Relaxed structures: Rh3Ta on amorphous Al2O3

The learned potential PET-MAD made the oxide and the electrode by melting and quenching. DFT then relaxed the atoms toward forces of 0.1 eV/Å.

A periodic stack of oxide and electrode (Al58O87Rh62Ta20), relaxed in r2SCAN:
227
Lattice="10.5 0 0 0 10.5 0 0 0 26.9496" pbc="T T T"
O 7.854 8.018 0.221
Al 10.205 2.933 0.53
O 2.186 5.525 0.647
O 7.215 5.295 0.798
Al 0.545 5.971 0.768
O 1.483 2.81 1.158
O 4.534 1.328 1.313
O 9.357 1.516 1.346
O 4.389 4.222 1.251
O 10.121 4.568 1.416
O 6.816 2.802 1.46
O 2.802 9.184 1.453
Al 5.196 10.051 1.597
O 6.984 10.345 1.609
Al 10.249 10.48 1.637
Al 7.545 8.632 1.884
Al 7.704 1.385 1.966
O 0.537 7.329 1.975
Al 5.138 2.805 2.061
Al 3.061 5.098 2.092
O 5.767 8.26 2.06
O 1.172 0.631 2.349
Al 2.094 7.956 2.494
O 9.261 9.249 2.481
Al 7.186 5.567 2.563
O 3.323 6.76 2.778
O 8.065 7.109 2.81
Al 1.603 2.456 2.929
Al 2.73 10.458 2.982
Al 9.809 4.398 3.147
Al 4.953 7.287 3.283
Al 9.732 7.587 3.251
O 4.515 10.153 3.293
O 8.09 4.294 3.404
O 2.388 4.129 3.466
O 5.672 5.703 3.452
O 7.601 1.52 3.692
O 10.497 2.884 3.678
O 5.506 3.095 3.764
O 1.846 9.095 3.848
O 2.742 1.489 3.912
O 10.214 5.891 3.903
Al 7.261 3.164 4.518
Al 4.908 4.345 4.904
O 4.965 8.084 4.867
Al 5.189 9.873 4.936
O 9.906 0.381 5.024
O 10.203 8.067 5.011
Al 0.662 9.578 5.147
Al 8.148 0.693 5.155
Al 10.29 2.151 5.322
O 3.706 5.596 5.45
Al 2.292 4.307 5.539
Al 10.255 6.353 5.594
O 6.799 10.224 5.611
Al 2.887 1.581 5.694
O 8.544 2.424 5.731
O 6.499 4.345 5.722
O 1.37 2.671 5.866
O 3.768 3.202 5.855
O 4.091 0.217 6.009
Al 4.281 7.089 6.21
O 0.929 5.259 6.327
O 1.65 10.49 6.271
O 8.879 5.699 6.466
O 3.008 8.085 6.82
Al 7.139 5.382 7.038
O 5.796 6.781 7.171
Al 3.037 9.81 7.219
Rh 6.694 10.314 7.963
Ta 9.975 4.814 8.093
Rh 4.569 3.309 8.199
Rh 7.84 3.097 8.467
Rh 1.433 7.793 8.507
Rh 2.482 1.796 8.607
Rh 9.101 8.363 8.732
Rh 0.606 10.358 8.829
Ta 6.447 7.992 8.938
Rh 2.029 4.663 9.039
Rh 4.796 5.922 9.126
Rh 0.024 2.564 9.194
Rh 7.781 5.864 9.329
Ta 5.097 1.156 9.409
Ta 8.691 0.239 9.573
Rh 3.494 9.719 9.625
Ta 6.051 3.975 10.111
Rh 10.407 6.231 10.131
Ta 2.751 6.97 10.283
Rh 3.367 3.001 10.697
Rh 8.893 4.042 10.731
Rh 6.396 9.909 10.822
Ta 1.821 0.854 10.877
Rh 7.315 1.927 10.935
Ta 0.199 8.759 10.944
Rh 8.207 7.711 11.142
Rh 5.116 7.692 11.179
Ta 0.986 4.103 11.309
Rh 10.034 1.978 11.825
Rh 4.076 5.337 11.761
Rh 4.294 0.732 11.98
Rh 6.807 5.493 12.04
Rh 2.764 9.019 12.093
Rh 8.743 10.208 12.08
Rh 1.439 6.634 12.449
Rh 5.349 3.092 12.583
Rh 9.421 5.696 12.718
Rh 0.691 0.052 13.146
Ta 8.114 3.497 13.212
Rh 6.673 0.997 13.324
Ta 2.598 2.312 13.369
Rh 5.364 9.262 13.427
Ta 7.245 7.519 13.544
Rh 9.823 8.174 13.46
Rh 0.264 3.56 13.804
Rh 3.892 7.169 13.832
Rh 2.625 4.786 13.882
Ta 5.352 4.998 14.244
Rh 9.083 1.361 14.274
Ta 1.709 8.423 14.4
Rh 3.325 0.177 14.499
Rh 7.744 9.682 14.851
Rh 7.788 5.424 15.11
Rh 0.45 6.198 15.1
Rh 1.024 1.574 15.403
Rh 6.8 2.87 15.416
Rh 4.034 2.963 15.473
Ta 5.638 0.525 15.649
Rh 5.891 7.433 15.661
Rh 10.31 9.778 15.657
Rh 9.388 3.477 15.977
Rh 8.879 7.591 16.063
Rh 1.482 3.94 16.221
Ta 3.046 5.967 16.158
Rh 3.411 8.547 16.258
Rh 5.556 4.899 16.874
Ta 2.797 0.846 17.138
Rh 8.407 1.346 17.155
Ta 0.947 8.1 17.2
Ta 7.836 9.519 17.439
Rh 9.252 5.514 17.491
Rh 5.526 1.968 17.65
Rh 5.345 9.517 17.69
Rh 0.446 0.37 17.872
Rh 3.171 3.092 17.987
Ta 7.527 3.806 18.03
Rh 6.998 7 17.975
Rh 1.366 5.765 18.085
Rh 4.244 6.679 18.191
Rh 10.189 3.089 18.323
Rh 9.523 7.85 18.643
Rh 2.575 9.359 18.656
O 3.955 8.096 19.883
O 2.908 3.515 20.04
Al 3.071 5.313 20.003
O 7.303 4.451 20.058
Al 5.604 8.762 20.243
Al 9.095 3.934 20.42
O 7.192 9.713 20.463
O 6.678 7.197 20.555
O 9.787 7.915 20.724
O 0.236 3.144 20.816
O 1.996 6.516 20.926
O 8.395 2.238 20.97
Al 6.196 5.529 21.004
Al 8.104 8.25 20.99
O 0.951 0.893 21.221
Al 1.962 2.603 21.199
Al 7.441 0.773 21.327
O 4.405 5.478 21.326
Al 0.331 6.753 21.505
O 9.807 5.256 21.597
Al 3.419 7.75 21.579
Al 9.918 1.609 21.705
O 4.953 8.911 21.957
O 8.923 0.154 22.239
O 5.95 0.966 22.189
O 2.265 8.967 22.175
O 3.017 1.495 22.28
Al 1.871 0.126 22.467
O 2.063 4.086 22.529
Al 0.3 4.2 22.704
O 7.963 8.139 22.746
O 6.642 5.457 22.811
Al 4.595 1.736 22.968
Al 3.561 4.947 23.027
O 10.317 2.538 23.192
O 4.872 3.466 23.187
O 3.271 6.929 23.218
O 0.489 7.068 23.318
Al 5.522 9.685 23.484
Al 6.942 7.03 23.638
Al 8.707 9.621 23.685
Al 1.818 8.227 23.773
Al 6.424 3.994 23.889
O 7.752 2.812 24.013
O 1.113 10.072 24.018
O 7.082 10.147 24.202
O 10.08 4.759 24.29
O 5.557 7.94 24.265
O 4.599 0.567 24.354
Al 9.751 6.514 24.621
Al 9.533 3.052 24.714
O 3.675 5.229 24.819
O 9.453 8.456 24.772
O 9.229 0.696 24.918
Al 7.533 1.214 24.854
Al 4.121 7.016 24.942
O 7.856 6.384 25.013
O 2.77 8.225 25.376
Al 0.422 0.376 25.492
O 6.079 4.24 25.628
O 0.526 2.296 25.862
O 6.512 1.718 26.147
O 3.76 2.723 26.071
Al 4.827 1.165 26.181
O 2.151 0.446 26.3
Al 4.402 4.581 26.317
O 8.838 3.334 26.369
O 5.08 6.485 26.423
O 10.287 6.757 26.358
Al 9.453 8.351 26.491
Al 2.197 2.186 26.626
Al 6.867 6.58 26.556
Al 3.034 9.453 26.654
O 4.724 9.92 26.765
Al 7.169 3.577 26.864
O 10.384 9.783 26.945

A periodic stack of oxide and electrode (Al58O87Rh62Ta20), relaxed in r2SCAN:
227
Lattice="10.5 0 0 0 10.5 0 0 0 27.1912" pbc="T T T"
O 6.06 3.258 0.201
O 8.951 4.586 0.346
O 2.718 7.785 0.33
Al 5.681 1.514 0.414
O 3.428 4.03 0.442
O 6.214 5.78 0.359
O 3.935 1.075 0.49
Al 0.26 0.417 0.556
Al 2.908 5.87 0.608
Al 3.462 9.666 0.602
Al 2.816 2.407 0.88
Al 7.234 4.456 0.938
O 1.08 6.05 0.886
O 1.631 9.845 0.981
Al 5.711 7.351 1.248
Al 1.184 7.987 1.239
O 9.868 8.296 1.413
Al 10.101 5.319 1.531
O 4.938 9.139 1.529
O 4.203 6.373 1.846
O 9.979 1.193 1.909
O 6.138 1.172 2.091
O 2.276 2.329 2.586
O 9.021 6.255 2.584
O 0.208 4.093 2.66
O 7.234 4.135 2.654
O 6.678 7.631 2.69
Al 6.229 9.838 2.656
O 8.042 9.786 2.749
Al 0.477 2.353 2.801
O 1.984 7.613 2.843
Al 8.748 8.104 3.039
Al 6.458 2.596 3.192
Al 3.37 6.469 3.388
Al 9.013 0.567 3.562
O 2.651 4.904 3.712
Al 8 5.477 3.891
O 7.8 1.843 4.008
O 4.903 2.921 4.05
Al 2.996 3.146 4.083
O 10.2 9.09 4.078
O 10.451 1.498 4.231
Al 1.104 8.075 4.238
Al 0.684 4.835 4.337
O 5.775 9.475 4.312
Al 6.165 7.565 4.52
O 6.359 5.703 4.711
O 4.234 7.248 4.739
O 8.175 7.422 4.667
O 9.367 4.722 4.785
O 0.862 6.51 5.007
O 1.418 3.375 5.116
O 2.133 8.996 5.289
O 3.303 1.571 5.388
O 8.666 0.126 5.562
Al 7.86 1.774 5.823
Al 0.449 2.081 5.83
Al 4.891 2.287 5.76
Al 10.126 9.737 5.84
Al 2.676 0.054 6.032
O 6.143 1.108 6.111
O 7.302 3.503 6.067
Al 3.4 7.976 6.149
Al 5.824 9.846 6.063
Al 6.259 4.914 6.333
O 6.478 8.195 6.335
O 0.945 0.438 6.362
Al 8.942 4.364 6.496
Al 8.153 7.542 6.542
O 9.437 2.553 6.589
O 4.104 9.594 6.591
O 4.753 3.826 6.654
O 9.974 8.15 6.716
Al 0.708 6.693 6.837
O 7.835 5.819 6.88
O 10.404 5.183 7.183
O 2.385 7.049 7.208
Rh 6.358 6.084 8.637
Rh 8.809 2.18 8.701
Ta 4.559 3.741 8.662
Rh 1.097 1.187 8.838
Rh 6.551 9.381 8.783
Rh 10.447 9.29 8.851
Rh 1.938 3.773 9.039
Rh 10.001 5.167 9.249
Rh 6.197 1.924 9.348
Rh 3.601 1.592 9.545
Rh 2.337 6.383 9.546
Rh 8.376 7.648 9.517
Ta 7.572 4.354 9.891
Rh 4.667 7.675 9.979
Rh 2.632 9.387 9.977
Ta 8.412 10.363 10.016
Ta 10.463 2.694 10.418
Ta 0.328 7.493 10.53
Rh 5.058 10.248 10.585
Rh 4.95 5.123 10.686
Rh 0.458 0.091 11.022
Ta 2.877 3.306 11.299
Rh 8.077 2.259 11.36
Rh 0.93 4.979 11.508
Rh 8.744 6.006 11.515
Ta 6.634 7.78 11.506
Ta 5.458 2.081 11.833
Ta 3.111 6.528 11.987
Rh 3.106 0.745 12.124
Rh 9.122 8.656 12.213
Rh 1.758 8.744 12.339
Rh 7.05 10.419 12.296
Rh 6.787 4.384 12.493
Rh 4.405 8.857 12.684
Rh 0.943 2.518 12.778
Ta 9.561 0.652 12.998
Rh 4.263 4.263 13.135
Rh 9.328 3.943 13.195
Rh 0.181 6.713 13.315
Rh 5.448 6.555 13.52
Rh 7.449 2.188 13.874
Rh 1.892 4.765 14.007
Ta 8.092 6.442 13.955
Rh 5.166 0.691 14.136
Rh 6.919 8.805 14.257
Rh 2.605 7.428 14.408
Rh 0.232 9.144 14.399
Rh 2.989 2.256 14.476
Rh 2.752 10.13 14.508
Rh 0.682 1.23 15.09
Rh 5.268 3.127 15.1
Rh 8.665 0.09 15.347
Rh 7.337 4.495 15.435
Ta 4.611 8.578 15.366
Rh 9.985 5.308 15.496
Ta 9.361 2.78 15.596
Rh 3.978 5.348 15.903
Rh 8.916 7.928 15.875
Rh 6.298 6.883 16.188
Rh 1.523 3.499 16.303
Rh 6.785 1.52 16.356
Ta 1.639 6.247 16.453
Rh 4.569 0.285 16.827
Ta 0.155 9.74 16.914
Rh 2.565 8.942 16.968
Ta 7.011 9.425 17.049
Rh 2.098 1.093 17.248
Rh 4.162 2.916 17.32
Ta 8.425 5.983 17.543
Rh 8.25 3.362 17.862
Rh 8.789 0.779 18.048
Rh 5.921 4.811 17.978
Rh 4.103 7.033 18.07
Rh 0.058 4.89 18.229
Rh 2.764 4.864 18.332
Ta 0.249 2.32 18.361
Rh 0.736 7.507 18.356
Rh 8.919 8.663 18.628
Rh 6.635 7.328 18.677
Ta 6.154 1.997 18.753
Ta 4.373 9.442 18.867
Rh 6.791 10.112 19.599
Al 10.051 0.099 20.14
O 3.071 9.975 20.063
O 0.326 1.793 20.268
O 2.06 4.555 20.327
Al 4.719 6.809 20.495
Al 6.238 4.54 20.57
O 6.531 6.627 20.645
O 6.037 2.654 20.657
Al 0.655 5.798 20.7
O 0.537 9.168 20.709
O 4.593 5.083 21.045
Al 2.254 8.768 21.088
O 9.639 6.829 21.315
O 4.293 8.174 21.542
Al 3.218 4.024 21.571
O 1.836 7.012 21.555
Al 0.47 2.779 21.718
Al 7.924 6.571 21.685
O 9.27 10.46 21.742
Al 9.705 8.626 21.882
O 6.805 0.283 21.98
O 0.207 4.536 22.02
O 2.162 2.536 22.13
O 7.289 4.928 22.173
Al 5.721 1.683 22.271
O 7.98 8.129 22.524
O 4.477 2.976 22.675
O 2.433 9.528 22.722
Al 8.456 1.222 22.782
O 9.787 2.357 22.923
O 4.426 0.504 23.035
Al 4.204 9.084 23.091
O 3.01 4.959 23.159
Al 2.304 6.535 23.18
Al 7.165 9.51 23.152
Al 3.073 1.603 23.326
O 7.074 2.396 23.286
O 10.395 8.779 23.525
Al 7.155 4.085 23.736
Al 10.345 4.625 23.729
O 3.473 7.583 24.013
Al 1.302 9.723 24.007
Al 4.122 3.997 24.079
O 0.745 6.18 24.088
O 8.175 0.062 24.211
O 5.811 9.013 24.151
O 1.602 0.907 24.374
O 8.681 4.623 24.51
O 3.163 2.75 24.882
O 5.648 4.403 24.864
Al 0.067 7.613 24.853
O 0.43 3.701 25.209
Al 1.523 2.34 25.419
O 1.512 8.566 25.376
Al 8.205 0.688 25.843
Al 3.162 7.758 25.754
Al 5.899 9.324 25.921
Al 9.303 3.792 25.978
O 9.369 7.378 26.002
O 8.671 2.259 26.167
O 3.779 6.011 26.194
O 4.167 9.223 26.166
O 6.488 0.467 26.4
Al 5.034 4.706 26.652
O 9.395 10.19 26.764
O 1.325 1.862 27.127
O 6.949 8.397 27.076
Al 8.789 8.491 27.154

A periodic stack of oxide and electrode (Al58O87Rh62Ta20), relaxed in r2SCAN:
227
Lattice="10.5 0 0 0 10.5 0 0 0 27.3665" pbc="T T T"
O 4.596 2.291 0.056
O 10.187 7.231 0.113
O 6.806 3.857 0.194
Al 5.802 8.58 0.234
O 5.97 10.293 0.244
Al 5.11 3.972 0.433
O 0.373 1.557 0.614
O 7.53 8.056 0.626
Al 0.577 3.323 0.847
Al 2.435 5.203 0.898
Al 5.746 1.248 1.068
O 0.591 9.396 1.137
O 4.35 8.285 1.165
Al 7.889 3.463 1.483
O 7.44 1.691 1.74
O 2.189 3.577 1.691
O 9.645 3.833 1.785
Al 0.344 7.707 1.85
Al 0.897 0.433 1.942
O 1.677 6.441 1.882
O 4.786 4.028 2.219
Al 7.71 7.666 2.344
O 9.276 6.874 2.55
O 4.773 1.413 2.569
O 6.135 6.909 2.646
Al 3.427 2.779 2.728
O 7.526 4.672 2.712
Al 8.203 0.506 2.84
O 2.342 0.96 2.782
Al 4.556 7.742 2.777
O 9.983 0.489 2.994
Al 5.861 5.178 3.067
O 7.644 9.305 3.121
Al 9.324 5.136 3.23
Al 3.817 0.255 3.487
O 3.758 6.36 3.51
Al 1.937 6.407 3.678
O 1.024 8.019 3.699
O 4.375 9.125 3.916
O 0.466 5.336 4.037
O 8.119 1.111 4.491
O 3.021 3.254 4.46
Al 10.036 0.594 4.785
O 5.728 5.103 4.802
O 8.695 4.637 4.932
Al 7.751 8.916 4.931
O 7.643 7.227 4.996
O 3.915 0.872 5.119
O 0.036 2.252 5.094
Al 0.407 8.617 5.278
O 9.356 9.495 5.289
O 2.377 5.986 5.444
O 1.138 10.275 5.446
Al 7.29 5.633 5.549
Al 4.156 5.822 5.456
Al 1.539 3.09 5.558
Al 0.69 5.77 5.838
Al 4.792 9.075 5.764
O 6.472 9.896 5.78
Al 7.075 1.16 5.884
Al 4.095 2.63 5.903
Al 9.405 3.38 5.948
O 4.818 7.351 6.037
O 5.816 2.337 6.219
Al 2.581 0.368 6.258
O 0.204 7.314 6.398
O 0.449 4.178 6.511
O 2.464 2.085 6.699
O 8.236 2.329 6.76
O 4.096 4.331 6.753
O 3.567 9.623 6.92
O 7.259 4.948 7.133
Al 6.847 3.273 7.525
Rh 4.469 7.159 8.227
Rh 6.742 8.98 8.354
Ta 4.217 4.711 8.708
Rh 0.538 7.237 8.758
Rh 3.864 9.765 9.076
Rh 6.776 5.786 9.155
Rh 9.332 5.126 9.441
Rh 3.398 2.237 9.568
Rh 1.894 4.698 9.581
Ta 8.802 8.099 9.556
Rh 8.951 2.521 9.749
Rh 6.086 3 9.71
Ta 0.911 1.874 9.804
Ta 5.982 0.437 9.916
Rh 8.55 10.457 9.947
Ta 2.645 7.64 10.007
Rh 0.845 9.811 10.057
Ta 5.721 7.798 10.294
Ta 10.382 6.304 11.266
Ta 8.011 4.105 11.53
Rh 5.591 4.934 11.505
Rh 7.744 6.764 11.637
Rh 0.32 3.675 11.657
Rh 4.856 1.828 11.805
Ta 2.951 3.516 11.76
Rh 4.455 9.676 11.767
Rh 2.304 0.911 11.931
Rh 10.08 1.111 11.878
Rh 7.44 1.534 11.856
Rh 2.174 5.961 12.019
Rh 9.666 8.781 11.981
Rh 7.039 9.336 11.989
Rh 4.366 7.079 12.216
Rh 1.944 8.619 12.238
Rh 6.238 3.238 13.557
Rh 9.184 5.472 13.606
Rh 8.964 2.814 13.732
Rh 4.027 4.868 13.743
Rh 5.949 0.585 13.817
Ta 8.572 0.112 13.852
Ta 1.031 2.159 13.93
Ta 6.408 5.896 13.863
Rh 0.69 10.15 13.946
Rh 3.621 2.238 14.147
Rh 1.302 4.641 14.071
Ta 0.338 7.386 14.138
Rh 8.191 7.96 14.102
Rh 5.567 8.368 14.077
Ta 3.361 10.048 14.088
Rh 2.964 7.441 14.447
Rh 9.938 1.411 15.912
Ta 7.36 1.965 15.892
Ta 10.005 4.101 15.939
Rh 7.444 4.694 15.862
Rh 9.654 9.227 15.895
Rh 6.928 9.707 15.892
Rh 2.189 0.929 16.03
Rh 5.097 3.459 16.022
Rh 4.85 0.808 16.198
Ta 2.609 3.763 16.228
Rh 4.436 6.072 16.2
Rh 9.3 6.625 16.181
Rh 1.502 6.167 16.254
Ta 1.724 8.787 16.44
Rh 4.407 8.772 16.353
Ta 6.83 7.246 16.732
Rh 1.004 2.599 17.822
Rh 8.186 0.311 17.908
Rh 0.366 10.366 17.923
Rh 3.623 2.262 17.967
Rh 8.917 2.855 17.956
Rh 6.292 2.249 18.117
Rh 5.829 4.909 18.128
Rh 0.193 5.023 18.18
Rh 9.083 8.315 18.207
Rh 3.014 9.988 18.213
Rh 5.724 10.011 18.319
Rh 3.046 5.124 18.387
Rh 1.095 7.488 18.413
Rh 8.297 5.732 18.483
Ta 4.249 7.386 18.452
Rh 6.617 7.641 19.149
Al 7.287 3.834 20.113
O 8.771 2.889 20.196
O 2.162 4.893 20.445
O 3.775 7.59 20.438
O 5.315 10.197 20.47
O 0.835 7.559 20.648
Al 2.307 6.59 20.712
O 0.818 2.21 21.007
Al 8.761 6.465 21.005
Al 0.956 9.174 21.24
Al 4.112 9.169 21.198
O 2.526 10.05 21.154
O 10.207 10.381 21.162
Al 6.223 0.899 21.349
Al 9.536 1.706 21.256
O 6.107 2.725 21.266
O 7.484 5.203 21.345
O 8.249 8.1 21.38
O 7.918 0.645 21.471
O 3.239 2.496 21.508
Al 1.761 3.611 21.477
Al 2.074 1.153 21.727
Al 8.719 9.655 21.923
Al 4.65 3.384 21.97
O 4.814 5.126 22.175
O 2.411 6.582 22.532
O 9.766 6.111 22.583
Al 6.536 5.298 22.785
O 4.356 8.54 22.841
O 5.491 0.523 22.948
O 9.588 2.308 22.97
O 0.779 8.744 22.973
Al 4.136 6.649 23.123
Al 0.774 6.982 23.132
O 1.725 3.766 23.281
O 1.469 0.941 23.363
O 5.98 6.716 23.633
O 9.069 9.932 23.67
O 4.692 3.146 23.805
O 7.668 4.531 23.924
Al 0.365 10.157 24.071
Al 0.616 2.487 24.203
Al 8.496 2.954 24.181
Al 4.846 9.627 24.226
Al 5.584 1.686 24.255
Al 9.302 5.516 24.304
Al 3.128 3.959 24.423
O 7.34 1.646 24.743
O 3.673 5.677 24.679
O 0.402 6.34 24.762
O 6.598 9.263 24.812
O 9.855 3.845 24.926
Al 6.72 7.475 24.986
Al 8.019 10.411 25.003
O 4.498 0.683 25.184
O 10.422 1.152 25.265
O 8.376 6.998 25.34
O 3.841 8.575 25.36
O 2.479 2.77 25.546
O 0.862 9.295 25.58
Al 3.967 6.712 26.142
Al 3.389 1.463 26.324
Al 2.429 8.997 26.329
Al 0.784 6.355 26.444
O 5.679 7.206 26.387
O 8.945 9.832 26.444
Al 0.236 0.134 26.716
O 2.318 7.198 26.729
Al 8.835 8.064 26.779
O 2.421 0.162 26.974
O 1.047 4.764 27.196
O 3.961 5.246 27.346

A periodic stack of oxide and electrode (Al58O87Rh62Ta20), relaxed in r2SCAN:
227
Lattice="10.5 0 0 0 10.5 0 0 0 28.3014" pbc="T T T"
O 7.849 9.977 0.052
Al 3.598 1.678 0.215
O 4.485 3.215 0.184
O 5.582 7.909 0.342
Al 9.16 5.652 0.381
O 4.966 0.348 0.501
Al 1.969 5.892 0.466
O 8.588 3.943 0.63
Al 4.339 9.203 0.6
Al 6.123 3.602 0.724
Al 9.696 9.989 0.71
O 0.308 5.426 0.914
O 1.073 9.993 0.88
Al 6.665 0.404 0.952
O 9.708 1.213 1.018
O 7.005 2.107 1.007
O 8.091 6.784 0.992
O 2.098 7.532 1.128
Al 1.098 1.25 1.485
Al 6.493 6.815 1.519
O 5.679 5.161 1.642
Al 8.751 2.506 1.759
O 2.955 1.693 2.028
O 2.466 4.936 2.017
O 9.361 9.111 2.191
O 3.868 9.306 2.305
O 0.277 2.873 2.46
Al 0.743 4.59 2.476
Al 4.122 5.12 2.62
O 6.678 10.119 2.593
Al 2.769 7.963 2.705
O 4.081 6.803 3.142
O 6.764 7.549 3.148
Al 7.917 8.945 3.217
O 0.753 0.488 3.258
O 8.035 2.458 3.339
Al 3.601 2.346 3.532
Al 0.093 9.377 3.458
Al 5.056 10.076 3.472
O 1.448 8.269 3.841
O 5.033 1.311 3.868
O 4.411 3.928 3.876
O 10.44 5.101 3.883
Al 0.575 2.029 4.05
Al 5.372 7.363 4.287
Al 6.789 1.84 4.387
O 2.134 2.813 4.501
O 9.169 9.009 4.545
O 4.957 8.941 4.742
O 5.749 5.95 5.234
O 7.431 0.518 5.3
O 2.259 6.001 5.303
O 10.239 1.623 5.502
Al 10.064 5.295 5.548
Al 1.494 7.529 5.55
Al 2.237 4.298 5.646
O 6.421 3.037 5.651
Al 5.141 4.296 5.722
O 10.306 7.013 5.971
Al 8.818 0.788 6.224
O 8.45 4.929 6.168
Al 9.127 8.337 6.206
O 0.607 4.058 6.403
Al 7.085 6.087 6.433
O 7.586 7.685 6.532
O 3.659 4.014 6.59
O 1.653 8.894 6.605
Al 7.551 3.546 6.979
Al 0.098 2.498 7.074
O 9.569 9.877 7.053
O 8.776 2.291 7.323
O 6.264 4.785 7.339
O 1.1 1.261 7.806
Al 0.872 9.955 7.766
Rh 2.857 4.888 8.538
Rh 1.112 7.353 8.72
Rh 9.384 9.048 9.25
Rh 5.652 5.098 9.324
Rh 3.834 7.235 9.272
Rh 2.469 1.666 9.454
Ta 4.717 0.884 9.597
Rh 8.543 4.045 9.742
Ta 9.58 6.562 9.792
Rh 6.7 7.595 9.992
Rh 0.794 4.644 10.051
Rh 1.522 9.626 10.332
Rh 6.167 2.674 10.399
Ta 3.725 3.875 10.505
Rh 4.38 9.334 10.833
Ta 2.049 7.237 11.028
Rh 7.176 10.38 11.104
Ta 7.171 5.345 11.335
Rh 9.888 0.277 11.37
Rh 4.655 6.281 11.497
Rh 8.792 8.336 11.589
Rh 1.232 2.484 11.658
Ta 9.131 2.643 11.811
Rh 3.996 1.638 11.883
Rh 10.301 6.163 12.092
Rh 2.288 5.021 12.414
Ta 6.274 8.077 12.382
Ta 2.516 10.215 12.61
Rh 6.814 1.867 12.837
Rh 5.093 3.967 12.864
Rh 0.539 8.576 12.903
Rh 5.312 10.251 13.2
Rh 3.419 7.851 13.323
Rh 0.068 4.02 13.485
Rh 7.821 4.383 13.518
Rh 8.201 6.821 13.603
Ta 8.595 10.195 13.554
Rh 0.482 0.836 13.78
Rh 2.494 2.699 13.923
Rh 5.647 6.201 14.3
Ta 4.767 1.951 14.649
Rh 8.82 2.335 14.552
Rh 1.015 6.351 14.601
Ta 3.419 4.992 14.758
Rh 6.827 8.584 14.969
Rh 1.655 9.123 15.122
Rh 9.601 8.239 15.221
Ta 4.337 9.471 15.33
Rh 6.966 0.649 15.356
Rh 6.416 3.524 15.562
Rh 0.598 2.693 15.846
Rh 2.564 0.82 15.939
Ta 9.661 4.906 15.926
Rh 3.241 7.178 16.015
Rh 9.709 0.385 16.06
Rh 7.629 6.477 16.195
Rh 3.473 3.28 16.639
Rh 5.199 5.538 16.911
Rh 5.046 1.036 17.116
Rh 1.55 5.06 17.086
Ta 0.841 7.517 17.102
Ta 8.198 9.078 17.213
Ta 7.969 1.978 17.335
Rh 5.409 8.25 17.332
Rh 0.883 9.996 17.654
Rh 7.504 4.446 17.87
Ta 1.611 2.207 18.163
Rh 9.957 3.552 18.231
Rh 9.431 6.38 18.16
Ta 3.399 9.836 18.297
Ta 5.287 3.349 18.498
Ta 3.443 6.577 18.52
Rh 9.195 0.376 18.849
Rh 6.544 10.263 18.917
Rh 7.363 7.795 19.143
Rh 3.019 4.071 19.29
Rh 1.719 8.15 19.419
Rh 5.612 5.719 19.564
Rh 4.42 1.162 19.73
Rh 7.127 2.201 19.69
Rh 1.765 0.525 19.902
Rh 4.735 8.387 19.858
O 8.652 6.246 20.245
Al 9.589 4.639 20.593
O 0.349 8.536 21.115
O 0.06 3.126 21.166
Al 9.677 7.265 21.22
O 8.843 0.72 21.416
O 2.778 4.382 21.456
O 0.205 5.797 21.532
Al 4.474 5.157 21.736
O 8.273 3.896 21.831
O 6.214 6.082 21.766
O 1.987 1.293 21.91
Al 1.681 3.018 21.877
Al 9.209 2.324 21.969
O 8.383 8.182 22.209
Al 1.727 5.689 22.533
O 3.507 6.432 22.615
Al 1.088 8.8 22.65
Al 8.749 9.922 22.57
Al 7.044 4.781 22.707
O 2.752 9.36 22.73
Al 6.906 7.365 22.776
Al 3.173 0.664 23.047
O 5.458 4.034 22.978
O 1.319 3.998 23.382
Al 3.761 8.007 23.445
O 5.584 8.354 23.394
O 1.214 7.212 23.462
O 10.35 9.789 23.456
O 9.404 2.221 23.732
O 3.439 2.359 23.704
O 7.498 10.375 23.762
O 7.574 6.081 23.922
O 4.305 0.038 24.278
Al 5.071 2.851 24.31
Al 5.929 9.867 24.388
O 6.498 2.012 24.797
Al 10.241 3.469 24.808
Al 2.551 3.739 24.759
Al 8.167 1.446 24.901
O 10.055 5.269 24.859
O 2.319 5.525 25.116
Al 0.799 6.572 25.149
O 3.342 8.139 25.161
Al 10.369 9.584 25.223
O 9.923 7.81 25.259
Al 8.672 6.461 25.401
O 1.246 2.785 25.593
O 4.192 3.748 25.576
O 8.931 10.477 25.82
O 1.355 10.288 25.856
O 8.881 2.844 25.991
Al 3.687 9.836 25.989
O 5.537 9.356 26.1
Al 3.179 6.651 26.248
O 4.989 6.339 26.346
O 7.574 7.745 26.282
Al 1.758 1.385 26.561
O 3.492 1.02 26.712
Al 5.897 7.744 26.811
O 1.473 7.118 26.897
Al 8.444 9.14 26.931
O 8.797 5.519 26.954
Al 8.146 3.891 27.142
Al 4.671 4.55 27.065
O 6.439 4.191 27.364
O 10.053 8.863 27.648
O 3.201 9.017 27.591
O 3.221 5.429 27.681
Al 1.423 8.638 28.019
O 1.745 1.914 28.229
